Relaxed structures from a DFT study of a vacancy of S in free-standing monolayer 1T-SnS2

They can include metastable forms and reference structures, such as a clean host or a free molecule. Learned potentials proposed many of the starting structures, and made any amorphous part.

A slab (S71Sn36, charge -2, net moment 2 μB), relaxed in r2SCAN+rVV10:
107
Lattice="21.931 0 0 -10.9655 18.9928 0 0 0 19" pbc="T T F"
S 1.868 1.054 7.936
S 0.017 4.245 7.931
S 3.827 4.319 7.874
S 19.921 0.953 7.962
S 5.496 1.051 8.04
S 7.359 4.243 8.049
S 1.83 7.395 8.036
S 5.526 7.417 8.048
S 9.143 1.046 8.087
S 12.772 1.049 8.115
S 16.39 1.037 8.123
S 11.002 4.23 8.107
S 14.64 4.216 8.141
S -1.843 7.365 8.073
S 9.169 7.406 8.094
S 12.816 7.378 8.122
S 16.467 7.358 8.134
S -3.667 10.55 8.097
S -0.004 10.555 8.074
S 3.65 10.56 8.086
S 7.337 10.582 8.109
S 10.969 10.581 8.125
S 14.632 10.561 8.118
S -5.49 13.709 8.1
S -1.84 13.709 8.093
S 1.816 13.697 8.095
S 5.468 13.703 8.117
S 9.146 13.744 8.15
S 12.776 13.755 8.144
S 7.269 16.842 8.127
S -7.336 16.879 8.081
S -3.654 16.876 8.077
S -0.022 16.882 8.095
S 3.633 16.869 8.107
S 18.343 4.163 8.193
S 10.95 16.99 8.222
Sn 1.981 3.248 9.112
Sn 3.612 0.012 9.503
Sn 7.3 -0.001 9.532
Sn 5.522 3.166 9.473
Sn -0.011 6.285 9.496
Sn 7.332 6.344 9.528
Sn 3.675 6.362 9.472
Sn 1.821 9.486 9.529
Sn 20.195 2.992 9.629
Sn 16.476 3.134 9.621
Sn 9.154 3.169 9.556
Sn 12.805 3.159 9.59
Sn -3.617 6.276 9.607
Sn 10.985 6.337 9.575
Sn 14.645 6.318 9.601
Sn -5.472 9.483 9.577
Sn -1.824 9.47 9.553
Sn 5.494 9.509 9.556
Sn 9.152 9.513 9.576
Sn 12.803 9.504 9.586
Sn -0.01 12.65 9.555
Sn -7.317 12.681 9.581
Sn -3.664 12.657 9.564
Sn 3.646 12.654 9.569
Sn 7.311 12.679 9.593
Sn 10.967 12.694 9.609
Sn -5.503 15.844 9.558
Sn -1.842 15.824 9.556
Sn 1.813 15.818 9.565
Sn 5.465 15.819 9.59
Sn -9.167 15.894 9.622
Sn 9.126 15.874 9.635
Sn -0.011 18.989 9.568
Sn 3.637 18.982 9.587
Sn 7.286 18.979 9.563
Sn -0.098 0.191 9.678
S 3.583 2.182 10.863
S 1.85 5.173 10.858
S 5.478 5.273 10.944
S 7.278 2.124 10.997
S 10.955 2.102 11.043
S 9.134 5.295 11.021
S -3.651 8.428 11.036
S 0.036 8.402 10.987
S 3.648 8.403 10.994
S 7.324 8.429 11.021
S 10.962 8.44 11.047
S -5.478 11.607 11.038
S -1.829 11.602 11.023
S 1.821 11.586 11.018
S 5.469 11.6 11.044
S 3.633 14.745 11.044
S -7.316 14.78 11.044
S -3.657 14.771 11.025
S -0.026 14.756 11.026
S -1.846 17.941 11.019
S 1.793 17.933 11.043
S 5.439 17.916 11.045
S -5.493 17.988 10.992
S 18.197 2.025 11.111
S 14.585 2.102 11.067
S -1.762 5.33 11.059
S 12.792 5.28 11.055
S 16.456 5.271 11.079
S 14.637 8.439 11.055
S 9.139 11.605 11.06
S 12.799 11.622 11.059
S 7.282 14.746 11.072
S 10.965 14.782 11.092
S 9.009 17.913 11.126
S -9.041 17.963 11.079

A slab (S71Sn36, charge +2), relaxed in HSE06:
107
Lattice="21.9573 0 0 -10.9787 19.0156 0 0 0 19" pbc="T T F"
S 3.789 4.304 7.936
S 18.166 4.303 7.948
S 10.977 16.753 7.937
S 1.771 1.091 8.095
S 5.485 1.061 8.098
S 9.152 1.058 8.139
S 12.809 1.058 8.145
S 16.471 1.062 8.111
S 20.181 1.092 8.101
S -0.003 4.163 8.101
S 7.358 4.235 8.096
S 10.981 4.229 8.131
S 14.602 4.235 8.107
S -1.832 7.391 8.111
S 1.829 7.392 8.106
S 5.514 7.426 8.097
S 9.16 7.402 8.12
S 12.8 7.401 8.126
S 16.443 7.423 8.107
S -3.66 10.564 8.145
S -0.001 10.562 8.146
S 3.659 10.567 8.142
S 7.321 10.564 8.128
S 10.979 10.553 8.121
S 14.637 10.562 8.131
S -5.489 13.732 8.139
S 5.488 13.734 8.142
S 9.135 13.699 8.098
S 12.821 13.697 8.096
S -7.325 16.905 8.099
S -3.661 16.905 8.138
S 3.662 16.906 8.147
S 7.322 16.907 8.107
S -1.829 13.734 8.154
S 1.828 13.735 8.156
S 0.001 16.903 8.154
Sn 2.052 3.3 9.278
Sn 19.904 3.299 9.286
Sn 10.978 18.759 9.278
Sn 5.562 3.177 9.52
Sn 16.395 3.176 9.535
Sn 3.701 6.4 9.525
Sn 18.256 6.4 9.535
Sn 9.117 15.782 9.525
Sn 12.839 15.781 9.521
Sn -7.293 19.002 9.544
Sn 9.168 3.172 9.582
Sn 12.789 3.172 9.589
Sn 10.978 6.343 9.586
Sn 0 6.371 9.554
Sn 7.341 6.353 9.558
Sn 14.615 6.353 9.569
Sn -5.501 9.524 9.589
Sn -1.831 9.528 9.592
Sn 1.831 9.527 9.588
Sn 5.5 9.525 9.583
Sn 9.152 9.507 9.583
Sn 12.805 9.507 9.586
Sn -7.311 12.66 9.583
Sn -3.655 12.681 9.601
Sn 0 12.685 9.609
Sn 3.655 12.681 9.601
Sn 7.311 12.661 9.583
Sn 10.978 12.652 9.559
Sn -5.475 15.838 9.581
Sn -1.825 15.844 9.606
Sn 1.824 15.844 9.61
Sn 5.474 15.837 9.589
Sn -3.644 19.009 9.58
Sn -0.001 19.011 9.601
Sn 3.643 19.008 9.592
Sn 7.292 19.001 9.554
S 3.578 2.154 10.913
S 18.381 2.153 10.924
S -1.822 5.191 10.924
S 1.825 5.191 10.918
S -9.225 18.011 10.913
S 9.226 18.01 10.918
S 7.298 2.116 11.022
S 10.976 2.114 11.049
S 14.657 2.115 11.034
S 5.465 5.268 10.97
S 9.138 5.282 11.029
S 12.815 5.282 11.036
S 16.492 5.269 10.983
S -3.651 8.435 11.034
S 0.001 8.424 11.033
S 3.652 8.434 11.026
S 7.314 8.445 11.028
S 14.642 8.447 11.036
S 10.977 8.453 11.037
S -5.49 11.624 11.049
S 5.489 11.621 11.047
S 9.152 11.63 11.029
S 12.804 11.631 11.03
S -7.331 14.808 11.022
S 7.331 14.806 11.027
S 10.979 14.819 10.971
S -5.515 17.975 11.023
S 5.514 17.973 11.034
S -1.83 11.616 11.056
S 1.829 11.614 11.055
S -3.667 14.797 11.051
S -0.002 14.792 11.064
S 3.665 14.795 11.055
S -1.839 17.964 11.051
S 1.835 17.963 11.056

A slab (S71Sn36, charge +1, net moment 1 μB), relaxed in HSE06:
107
Lattice="21.9573 0 0 -10.9787 19.0156 0 0 0 19" pbc="T T F"
S 3.824 4.301 7.891
S 18.131 4.302 7.885
S -0.001 4.128 7.997
S -1.841 7.382 8.02
S 1.841 7.382 8.023
S 1.857 1.046 8.082
S 5.505 1.044 8.107
S 16.45 1.043 8.102
S 20.099 1.046 8.08
S 9.155 1.054 8.123
S 12.798 1.053 8.12
S 7.366 4.232 8.082
S 10.976 4.233 8.112
S 14.587 4.232 8.076
S 5.529 7.431 8.062
S 9.163 7.417 8.109
S 12.79 7.418 8.106
S 16.425 7.431 8.055
S -3.668 10.564 8.094
S -0.001 10.554 8.079
S 3.666 10.563 8.098
S 7.334 10.589 8.127
S 10.976 10.594 8.146
S 14.62 10.589 8.124
S -5.496 13.735 8.138
S -1.832 13.725 8.117
S 1.83 13.725 8.117
S 5.493 13.734 8.139
S -3.661 16.891 8.129
S -0.002 16.894 8.123
S 3.658 16.89 8.127
S 9.157 13.763 8.179
S 12.797 13.763 8.178
S -7.327 16.892 8.157
S 7.325 16.891 8.155
S 10.978 16.949 8.234
Sn 2.066 3.241 9.18
Sn 19.887 3.242 9.175
Sn -0.001 6.322 9.435
Sn 5.566 3.163 9.512
Sn 16.388 3.163 9.505
Sn 3.699 6.374 9.461
Sn 7.341 6.353 9.536
Sn 14.613 6.353 9.53
Sn 18.255 6.374 9.454
Sn -1.83 9.503 9.515
Sn 1.827 9.503 9.518
Sn 16.455 9.522 9.546
Sn 9.168 3.171 9.568
Sn 12.786 3.171 9.564
Sn 10.977 6.35 9.568
Sn 5.5 9.522 9.551
Sn 9.153 9.522 9.583
Sn 12.801 9.522 9.581
Sn -7.318 12.681 9.6
Sn -3.658 12.673 9.568
Sn -0.001 12.669 9.558
Sn 3.655 12.673 9.57
Sn 7.315 12.681 9.601
Sn 10.977 12.689 9.627
Sn -5.479 15.841 9.597
Sn -1.826 15.836 9.576
Sn 1.823 15.836 9.575
Sn 5.476 15.841 9.595
Sn -7.298 19.002 9.582
Sn -3.64 19.003 9.572
Sn -0.001 19.006 9.574
Sn 3.637 19.003 9.567
Sn 7.296 19.002 9.577
Sn -9.133 15.843 9.659
Sn 9.131 15.843 9.658
Sn 10.978 18.976 9.709
S -1.819 5.153 10.811
S 1.813 5.153 10.815
S 3.608 2.186 10.906
S 18.347 2.186 10.9
S 5.468 5.277 10.937
S 16.487 5.277 10.93
S -0.002 8.381 10.937
S 7.32 2.123 11.014
S 10.978 2.114 11.027
S 14.636 2.123 11.009
S 9.142 5.289 11.01
S 12.815 5.289 11.007
S -3.642 8.41 10.961
S 3.638 8.411 10.966
S 7.307 8.444 11.008
S 14.649 8.443 11.003
S 10.978 8.452 11.028
S -5.472 11.6 11.025
S -1.823 11.585 10.998
S 1.819 11.586 10.999
S 5.47 11.601 11.028
S -3.647 14.778 11.033
S -0.001 14.772 11.022
S 3.644 14.779 11.033
S -5.468 17.978 11.034
S -1.823 17.955 11.029
S 1.822 17.955 11.027
S 5.465 17.979 11.031
S 9.14 11.618 11.056
S 12.816 11.617 11.055
S -7.29 14.777 11.07
S 7.287 14.778 11.07
S 10.977 14.799 11.096
S -9.049 17.947 11.116
S 9.045 17.948 11.113

A slab (S71Sn36), relaxed in HSE06:
107
Lattice="21.9573 0 0 -10.9787 19.0156 0 0 0 19" pbc="T T F"
S 3.845 4.303 7.809
S 18.109 4.307 7.814
S -0.001 4.111 7.882
S -1.848 7.379 7.94
S 1.841 7.377 7.932
S 1.933 1.017 7.991
S 20.022 1.018 7.986
S 7.375 4.231 8.013
S 14.582 4.233 8.022
S 5.535 7.436 7.983
S 9.169 7.429 8.043
S 16.421 7.438 7.999
S -0.004 10.548 8.012
S -3.668 10.56 8.041
S 3.664 10.561 8.025
S 5.53 1.031 8.052
S 9.165 1.049 8.063
S 16.424 1.035 8.051
S 12.79 1.051 8.064
S 10.98 4.236 8.053
S 12.792 7.429 8.052
S 7.342 10.608 8.068
S 10.981 10.622 8.108
S 14.618 10.608 8.084
S -5.493 13.733 8.101
S -1.832 13.714 8.064
S 1.827 13.715 8.057
S 5.491 13.735 8.086
S -7.327 16.875 8.138
S -3.655 16.874 8.078
S -0.002 16.884 8.065
S 3.652 16.877 8.071
S 7.328 16.877 8.13
S 9.176 13.813 8.179
S 12.785 13.813 8.186
S 10.98 17.123 8.421
Sn 2.07 3.187 9.058
Sn 19.885 3.187 9.055
Sn -0.002 6.283 9.328
Sn 5.567 3.151 9.442
Sn 16.389 3.15 9.448
Sn 3.695 6.352 9.37
Sn 18.261 6.352 9.383
Sn -1.827 9.485 9.449
Sn 1.826 9.485 9.439
Sn 9.169 3.171 9.504
Sn 12.786 3.17 9.51
Sn 7.341 6.353 9.46
Sn 10.978 6.356 9.504
Sn 14.615 6.353 9.474
Sn 5.5 9.521 9.474
Sn 9.156 9.536 9.523
Sn 12.8 9.536 9.532
Sn 16.456 9.521 9.494
Sn -3.659 12.668 9.521
Sn 0 12.659 9.499
Sn 3.658 12.668 9.507
Sn -1.827 15.831 9.521
Sn 1.826 15.831 9.515
Sn -7.317 19.003 9.536
Sn -3.638 19.001 9.511
Sn -0.001 19.002 9.516
Sn 3.636 19 9.508
Sn 7.315 19.004 9.531
Sn -7.323 12.702 9.569
Sn 7.322 12.702 9.554
Sn 10.978 12.722 9.618
Sn -5.486 15.848 9.564
Sn 5.485 15.848 9.552
Sn -9.15 15.905 9.702
Sn 9.149 15.904 9.696
Sn -0.001 0.189 10.053
S -1.811 5.115 10.702
S 1.812 5.118 10.7
S 3.627 2.204 10.841
S 18.33 2.203 10.839
S 0.002 8.349 10.849
S 5.475 5.281 10.858
S 9.143 5.297 10.941
S 12.809 5.296 10.947
S 16.482 5.278 10.868
S -3.634 8.391 10.894
S 3.636 8.392 10.879
S 7.306 8.443 10.934
S 14.648 8.442 10.949
S -1.817 11.567 10.938
S 1.82 11.567 10.929
S 7.334 2.134 10.952
S 10.976 2.118 10.968
S 14.622 2.13 10.956
S 10.975 8.454 10.969
S -5.464 11.586 10.979
S 5.463 11.585 10.961
S 9.132 11.611 11.014
S 12.819 11.611 11.023
S -3.635 14.771 10.985
S 0.001 14.762 10.962
S 3.636 14.769 10.974
S 7.262 14.756 11.04
S -5.436 17.988 10.981
S -1.814 17.954 10.97
S 1.813 17.952 10.967
S 5.435 17.986 10.975
S -7.265 14.758 11.052
S 10.976 14.788 11.128
S -8.908 17.913 11.191
S 8.904 17.912 11.186

A slab (S71Sn36), relaxed in HSE06:
107
Lattice="21.9573 0 0 -10.9787 19.0156 0 0 0 19" pbc="T T F"
S 3.818 4.349 7.81
S 10.952 16.706 7.809
S 1.727 1.117 7.882
S 5.479 1.082 7.924
S -7.346 16.9 7.924
S 20.046 0.99 7.996
S 9.148 1.069 8.014
S 7.377 4.249 7.982
S 0.017 4.331 7.997
S 1.829 7.44 8.047
S 5.523 7.441 8.012
S 9.187 7.396 8.042
S 10.998 10.532 8.042
S 7.329 10.56 8.047
S -5.5 13.729 8.014
S -1.847 13.743 8.035
S 1.816 13.743 8.043
S 9.126 13.683 8.012
S 12.818 13.673 7.982
S -3.677 16.914 7.989
S -0.016 16.915 8.035
S 7.28 16.882 8.046
S 12.813 1.062 8.077
S 16.453 1.079 8.128
S 11.027 4.226 8.065
S -1.856 7.398 8.129
S 12.859 7.367 8.102
S 14.663 10.523 8.065
S -3.661 10.559 8.078
S -0.021 10.58 8.057
S 3.664 10.581 8.051
S 5.478 13.723 8.051
S 3.636 16.914 8.057
S 14.722 4.21 8.176
S 16.525 7.332 8.176
S 18.491 4.115 8.422
Sn 1.967 3.371 9.063
Sn 10.874 18.797 9.062
Sn 3.61 0.029 9.317
Sn 7.297 0.011 9.424
Sn 5.519 3.197 9.369
Sn 3.682 6.418 9.442
Sn 9.092 15.789 9.441
Sn 12.8 15.808 9.368
Sn -5.509 15.862 9.424
Sn 10.97 0.005 9.492
Sn 18.285 0.004 9.535
Sn 9.165 3.175 9.47
Sn 12.831 3.161 9.55
Sn -0.009 6.349 9.535
Sn 11.007 6.332 9.521
Sn 7.343 6.353 9.462
Sn -1.827 9.512 9.545
Sn 1.827 9.536 9.497
Sn 5.5 9.527 9.5
Sn 9.164 9.5 9.5
Sn 12.829 9.488 9.521
Sn -3.667 12.683 9.492
Sn -0.012 12.689 9.493
Sn 3.647 12.685 9.499
Sn 7.309 12.659 9.5
Sn 10.979 12.651 9.461
Sn 14.643 12.662 9.47
Sn 5.464 15.836 9.497
Sn -1.846 15.857 9.471
Sn 1.815 15.852 9.493
Sn 3.659 19.013 9.545
Sn 14.677 6.317 9.612
Sn -5.47 9.494 9.55
Sn 16.518 3.141 9.696
Sn -3.609 6.31 9.696
Sn -1.666 3.076 10.063
S 3.51 2.179 10.698
S -9.28 18.057 10.698
S 1.895 5.215 10.842
S 9.241 17.938 10.842
S -5.575 18.01 10.832
S 7.256 2.121 10.873
S 5.481 5.272 10.858
S 9.136 5.276 10.933
S 7.329 8.443 10.939
S 3.683 8.46 10.946
S 9.162 11.618 10.939
S 12.809 11.636 10.933
S -7.356 14.842 10.873
S -3.699 14.828 10.91
S -0.025 14.806 10.936
S 7.324 14.767 10.946
S 10.984 14.804 10.857
S -1.882 17.975 10.91
S 10.934 2.106 10.954
S 14.578 2.08 11.036
S 12.793 5.274 11.01
S -3.661 8.521 11.037
S 0.051 8.491 10.97
S 10.981 8.451 10.964
S 14.638 8.47 11.01
S 1.83 11.643 10.95
S 5.49 11.621 10.957
S -5.505 11.664 10.954
S -1.835 11.656 10.96
S 3.641 14.78 10.95
S 1.797 17.947 10.959
S 5.481 17.897 10.969
S 16.465 5.285 11.123
S 18.13 1.925 11.19
S -1.75 5.523 11.191

A slab (S71Sn36, charge -1, net moment 1 μB), relaxed in HSE06:
107
Lattice="21.9573 0 0 -10.9787 19.0156 0 0 0 19" pbc="T T F"
S 3.876 4.35 7.876
S 19.907 0.93 7.977
S 1.88 1.089 7.963
S 0.053 4.251 7.961
S 5.51 1.057 8.076
S 9.152 1.061 8.135
S 7.394 4.247 8.097
S -1.847 7.385 8.115
S 1.84 7.412 8.074
S 5.545 7.449 8.097
S -3.664 10.557 8.147
S -0.016 10.563 8.12
S 3.665 10.564 8.134
S -5.499 13.734 8.148
S -1.846 13.724 8.139
S 1.811 13.718 8.139
S -7.336 16.893 8.118
S -3.669 16.89 8.122
S -0.023 16.894 8.14
S 3.618 16.879 8.145
S 16.385 1.043 8.155
S 12.776 1.052 8.159
S 11.009 4.233 8.163
S 14.662 4.218 8.193
S 18.361 4.161 8.247
S 9.188 7.418 8.152
S 12.834 7.399 8.183
S 16.49 7.365 8.19
S 7.341 10.588 8.162
S 10.994 10.586 8.183
S 14.642 10.567 8.175
S 5.47 13.708 8.158
S 9.155 13.759 8.195
S 12.793 13.769 8.193
S 7.267 16.838 8.155
S 10.954 16.994 8.253
Sn 2.032 3.285 9.065
Sn 3.61 0.018 9.513
Sn 5.543 3.173 9.491
Sn -0.01 6.286 9.511
Sn 3.69 6.383 9.49
Sn 7.308 -0.002 9.557
Sn 16.489 3.129 9.649
Sn 9.171 3.173 9.592
Sn 12.82 3.162 9.624
Sn -3.615 6.279 9.644
Sn 11.005 6.346 9.619
Sn 14.668 6.324 9.642
Sn 7.349 6.356 9.565
Sn -5.475 9.494 9.614
Sn -1.826 9.477 9.582
Sn 1.822 9.498 9.555
Sn 5.503 9.525 9.59
Sn 9.168 9.527 9.619
Sn 12.823 9.517 9.628
Sn -7.325 12.697 9.615
Sn -3.67 12.671 9.595
Sn -0.014 12.663 9.583
Sn 3.646 12.667 9.596
Sn 7.318 12.692 9.624
Sn 10.981 12.712 9.643
Sn -1.849 15.841 9.584
Sn 1.809 15.834 9.589
Sn 5.462 15.83 9.608
Sn -9.178 15.916 9.648
Sn -5.513 15.865 9.584
Sn -0.015 19.009 9.597
Sn 3.631 19.001 9.608
Sn 7.274 18.99 9.567
Sn 21.82 0.171 9.679
Sn 20.202 2.966 9.669
Sn 9.125 15.886 9.652
S 3.569 2.213 10.833
S 1.87 5.153 10.831
S 5.487 5.281 10.949
S 7.297 2.132 11.007
S 9.148 5.29 11.041
S 0.034 8.415 10.99
S 3.664 8.422 11.005
S 7.325 8.447 11.041
S -1.83 11.603 11.034
S 1.821 11.598 11.029
S -3.674 14.798 11.035
S -0.021 14.778 11.036
S 5.432 17.927 11.044
S -5.502 18.007 10.993
S -1.853 17.962 11.03
S 18.185 2.006 11.12
S 10.955 2.11 11.058
S 14.596 2.099 11.079
S 12.81 5.283 11.078
S 16.479 5.264 11.096
S -1.752 5.353 11.069
S -3.643 8.447 11.052
S 10.986 8.456 11.072
S 14.649 8.454 11.077
S -5.485 11.623 11.055
S 5.475 11.601 11.057
S 9.15 11.622 11.079
S 12.816 11.629 11.078
S -7.314 14.806 11.054
S 3.625 14.765 11.05
S 7.285 14.76 11.08
S 10.968 14.809 11.099
S 1.791 17.942 11.051
S 8.996 17.915 11.124
S -9.045 17.991 11.074

A slab (S71Sn36, charge -1, net moment 1 μB), relaxed in HSE06:
107
Lattice="21.9573 0 0 -10.9787 19.0156 0 0 0 19" pbc="T T F"
S 3.849 4.304 7.813
S 18.108 4.305 7.812
S 0.002 4.091 7.863
S -1.867 7.379 7.926
S 1.868 7.38 7.926
S 1.925 1.018 7.982
S 5.538 1.036 8.042
S 16.421 1.036 8.046
S 20.032 1.016 7.98
S 7.381 4.224 8.019
S 14.579 4.224 8.021
S 5.535 7.435 7.993
S 16.424 7.434 7.995
S -3.672 10.55 8.023
S 0.001 10.546 7.995
S 3.674 10.55 8.024
S -1.824 13.715 8.039
S 1.826 13.715 8.041
S 0.002 16.88 8.045
S 9.161 1.055 8.055
S 12.799 1.055 8.057
S 10.98 4.24 8.06
S 9.18 7.429 8.059
S 12.78 7.428 8.06
S 7.346 10.605 8.081
S 10.979 10.613 8.119
S 14.613 10.604 8.08
S -5.504 13.734 8.083
S 5.505 13.734 8.086
S -7.332 16.875 8.127
S -3.656 16.877 8.057
S 3.658 16.877 8.061
S 7.332 16.875 8.13
S 9.173 13.811 8.185
S 12.785 13.811 8.183
S 10.979 17.115 8.41
Sn 2.065 3.195 9.059
Sn 19.893 3.193 9.054
Sn 0.001 6.279 9.328
Sn 5.566 3.153 9.444
Sn 16.393 3.153 9.447
Sn 3.696 6.353 9.379
Sn 18.264 6.352 9.38
Sn -1.825 9.477 9.432
Sn 1.827 9.477 9.433
Sn 9.17 3.172 9.51
Sn 12.789 3.172 9.512
Sn 7.342 6.353 9.478
Sn 10.98 6.355 9.52
Sn 14.617 6.353 9.479
Sn 5.502 9.518 9.488
Sn 9.157 9.533 9.542
Sn 12.802 9.533 9.542
Sn 16.457 9.517 9.487
Sn -3.657 12.663 9.5
Sn 0.001 12.653 9.478
Sn 3.659 12.663 9.502
Sn -5.486 15.849 9.546
Sn -1.826 15.829 9.496
Sn 1.827 15.829 9.499
Sn 5.487 15.849 9.55
Sn -7.318 19.01 9.526
Sn -3.638 19.001 9.497
Sn 0.001 19.002 9.504
Sn 3.639 19.001 9.501
Sn 7.32 19.01 9.528
Sn -7.322 12.7 9.561
Sn 7.324 12.7 9.563
Sn 10.979 12.72 9.624
Sn -9.15 15.908 9.698
Sn 9.151 15.908 9.699
Sn 0 0.197 10.033
S -1.835 5.123 10.713
S 1.838 5.125 10.714
S 3.626 2.206 10.839
S 18.337 2.207 10.84
S 0.001 8.37 10.848
S 5.467 5.279 10.871
S 16.492 5.28 10.873
S -3.636 8.396 10.887
S 3.639 8.395 10.887
S -1.809 11.567 10.919
S 1.81 11.567 10.92
S 0 14.76 10.942
S 7.335 2.126 10.951
S 10.979 2.119 10.969
S 14.624 2.126 10.955
S 9.155 5.293 10.958
S 12.804 5.293 10.959
S 7.308 8.456 10.956
S 10.979 8.455 10.987
S 14.651 8.456 10.956
S -5.469 11.591 10.968
S 5.47 11.59 10.97
S 9.13 11.615 11.028
S 12.83 11.616 11.027
S -7.263 14.76 11.041
S -3.634 14.776 10.964
S 3.635 14.776 10.967
S 7.266 14.759 11.044
S -1.819 17.947 10.954
S 1.819 17.947 10.956
S -5.428 17.984 10.967
S 5.43 17.984 10.971
S 10.98 14.797 11.131
S -8.907 17.914 11.186
S 8.909 17.913 11.188

A slab (S71Sn36, charge -2), relaxed in HSE06:
107
Lattice="21.9573 0 0 -10.9787 19.0156 0 0 0 19" pbc="T T F"
S 3.878 4.353 7.796
S 1.921 1.079 7.884
S 0.065 4.296 7.883
S 5.516 1.053 7.986
S 9.164 1.064 8.037
S 7.393 4.245 8.005
S -1.861 7.392 8.043
S 1.84 7.421 7.988
S 5.543 7.45 8.006
S -3.663 10.559 8.042
S -0.016 10.572 8.009
S 3.673 10.574 8.039
S -5.496 13.733 8.041
S -1.838 13.728 8.023
S 1.824 13.729 8.043
S -7.339 16.878 8.042
S -3.661 16.885 8.007
S -0.007 16.9 8.042
S 19.901 0.925 8.086
S 12.791 1.053 8.1
S 11.017 4.232 8.086
S 9.189 7.418 8.065
S 12.839 7.394 8.113
S 16.49 7.354 8.139
S 7.343 10.595 8.088
S 10.993 10.592 8.113
S 14.637 10.564 8.085
S 5.477 13.72 8.102
S 12.783 13.774 8.139
S 3.633 16.887 8.099
S 16.399 1.043 8.175
S 14.678 4.211 8.171
S 9.155 13.775 8.171
S 7.272 16.85 8.175
S 18.361 4.157 8.293
S 10.95 16.992 8.292
Sn 2.012 3.275 8.968
Sn 3.606 0.01 9.441
Sn 5.532 3.166 9.403
Sn -0.018 6.288 9.442
Sn 3.678 6.378 9.404
Sn 1.825 9.506 9.45
Sn -3.664 19.013 9.447
Sn 9.165 3.174 9.5
Sn 11.003 6.345 9.538
Sn 7.343 6.352 9.47
Sn -5.475 9.499 9.524
Sn -1.823 9.48 9.484
Sn 5.501 9.52 9.503
Sn 9.166 9.526 9.538
Sn 12.821 9.515 9.55
Sn -7.32 12.694 9.523
Sn -3.668 12.673 9.48
Sn -0.009 12.667 9.469
Sn 3.651 12.671 9.511
Sn -1.843 15.844 9.468
Sn 1.816 15.839 9.506
Sn -5.51 15.867 9.482
Sn -0.01 19.012 9.509
Sn 12.819 3.162 9.57
Sn -3.611 6.293 9.63
Sn 14.671 6.323 9.598
Sn 7.318 12.689 9.571
Sn 10.981 12.714 9.598
Sn 5.469 15.831 9.585
Sn -9.164 15.911 9.629
Sn 3.637 19.005 9.585
Sn 7.284 18.995 9.64
Sn 16.495 3.126 9.676
Sn 9.125 15.891 9.676
Sn 21.848 0.163 9.798
Sn 20.215 2.994 9.799
S 3.576 2.216 10.753
S 1.877 5.157 10.754
S 7.299 2.134 10.911
S 5.49 5.282 10.857
S 3.668 8.423 10.913
S 0.053 8.456 10.894
S -1.825 11.617 10.922
S 1.822 11.608 10.927
S -3.661 14.797 10.921
S -0.024 14.776 10.93
S -5.459 18.003 10.892
S -1.845 17.959 10.925
S 10.934 2.111 10.978
S 9.141 5.291 10.951
S 12.789 5.293 11.018
S 7.323 8.44 10.952
S -3.659 8.502 10.976
S 10.98 8.452 10.992
S 14.642 8.47 11.004
S -5.476 11.629 10.954
S 5.465 11.583 10.98
S 9.149 11.598 11.019
S 12.826 11.615 11.004
S -7.275 14.766 10.975
S 3.609 14.751 10.986
S 1.771 17.936 10.985
S 5.394 17.904 11.047
S 14.55 2.107 11.061
S 16.456 5.296 11.088
S -1.749 5.557 11.1
S 7.27 14.716 11.061
S 10.985 14.773 11.087
S -8.871 17.892 11.099
S 18.089 1.983 11.203
S 8.931 17.842 11.204

A slab (S71Sn36, charge +2), relaxed in rev-vdW-DF2:
107
Lattice="22.0974 0 0 -11.0487 19.1369 0 0 0 19" pbc="T T F"
S 3.804 4.321 7.925
S 18.296 4.322 7.917
S 11.052 16.873 7.92
S 1.79 1.095 8.076
S 5.519 1.066 8.079
S 9.206 1.064 8.105
S 12.89 1.064 8.099
S 16.581 1.066 8.067
S 20.314 1.094 8.071
S 0.003 4.19 8.072
S 7.399 4.257 8.07
S 11.048 4.254 8.094
S 14.698 4.258 8.063
S -1.839 7.434 8.071
S 1.844 7.433 8.073
S 9.217 7.445 8.086
S 12.882 7.446 8.084
S 5.548 7.466 8.067
S 16.552 7.468 8.064
S -3.683 10.631 8.102
S 0.001 10.625 8.1
S 3.685 10.629 8.099
S 7.369 10.629 8.089
S 11.05 10.62 8.083
S 14.731 10.631 8.092
S -5.525 13.822 8.104
S -1.842 13.821 8.108
S 1.842 13.82 8.104
S 5.527 13.82 8.095
S 9.198 13.789 8.062
S 12.904 13.789 8.066
S -7.37 17.016 8.077
S -3.688 17.014 8.105
S -0.001 17.011 8.107
S 3.688 17.013 8.096
S 7.374 17.015 8.067
Sn 2.056 3.312 9.307
Sn 20.044 3.312 9.299
Sn 11.051 18.89 9.304
Sn 5.593 3.195 9.537
Sn 16.505 3.194 9.526
Sn 3.724 6.435 9.533
Sn 18.376 6.435 9.527
Sn 9.179 15.885 9.527
Sn 12.92 15.884 9.532
Sn 9.226 3.19 9.585
Sn 12.873 3.19 9.58
Sn 0.002 6.411 9.557
Sn 7.388 6.39 9.563
Sn 11.05 6.381 9.582
Sn 14.712 6.39 9.559
Sn -5.534 9.582 9.581
Sn -1.841 9.585 9.583
Sn 1.843 9.585 9.581
Sn 5.536 9.583 9.579
Sn 9.211 9.566 9.58
Sn 12.888 9.566 9.58
Sn -7.357 12.741 9.582
Sn 7.359 12.741 9.576
Sn 11.05 12.733 9.558
Sn -3.677 12.76 9.594
Sn 0.001 12.763 9.593
Sn 3.679 12.76 9.587
Sn -5.509 15.938 9.587
Sn -1.835 15.944 9.597
Sn 1.837 15.944 9.592
Sn 5.511 15.937 9.576
Sn -7.337 19.121 9.563
Sn -3.666 19.128 9.588
Sn 0.001 19.131 9.593
Sn 3.669 19.128 9.578
Sn 7.339 19.12 9.553
S 3.603 2.163 10.972
S 18.495 2.161 10.961
S -1.832 5.227 10.963
S 1.832 5.229 10.968
S 5.503 5.303 11.017
S 16.597 5.301 11.009
S 11.048 14.91 11.011
S -9.278 18.125 10.969
S 9.277 18.124 10.963
S 7.348 2.126 11.066
S 11.051 2.123 11.078
S 14.753 2.125 11.057
S 9.201 5.314 11.066
S 12.901 5.313 11.062
S -3.672 8.486 11.06
S 0.002 8.482 11.064
S 3.675 8.49 11.061
S 7.361 8.5 11.063
S 11.05 8.505 11.067
S 14.738 8.498 11.062
S -5.522 11.695 11.078
S -1.837 11.689 11.08
S 1.841 11.69 11.077
S 5.524 11.697 11.073
S 9.21 11.703 11.06
S 12.887 11.702 11.062
S -7.376 14.9 11.063
S -3.685 14.888 11.083
S 0.003 14.883 11.083
S 3.689 14.888 11.074
S 7.376 14.901 11.055
S -5.543 18.085 11.071
S -1.844 18.074 11.083
S 1.85 18.074 11.077
S 5.546 18.084 11.059
